Relaxed surfaces of YIn2Te4 (R-3m)

Miller indices refer to the conventional cell with roughly a = 4.4 Å, c = 45.5 Å. A slab's termination, or an adsorbate's site, needn't be the most stable one. Unless it was free, the lattice is the bulk crystal's, which may come from another functional.

A (0001) slab (2 In, 4 Te and 1 Y atoms), relaxed in r2SCAN+rVV10:
7
Lattice="4.42 0 0 -2.21 3.8278 0 0 0 27.0236" pbc="T T F"
Te 0 0 7.706
In 2.21 1.276 8.984
Te 2.21 1.276 11.816
Y 0 0 13.512
Te 0 2.552 15.207
In 0 2.552 18.039
Te 0 0 19.318
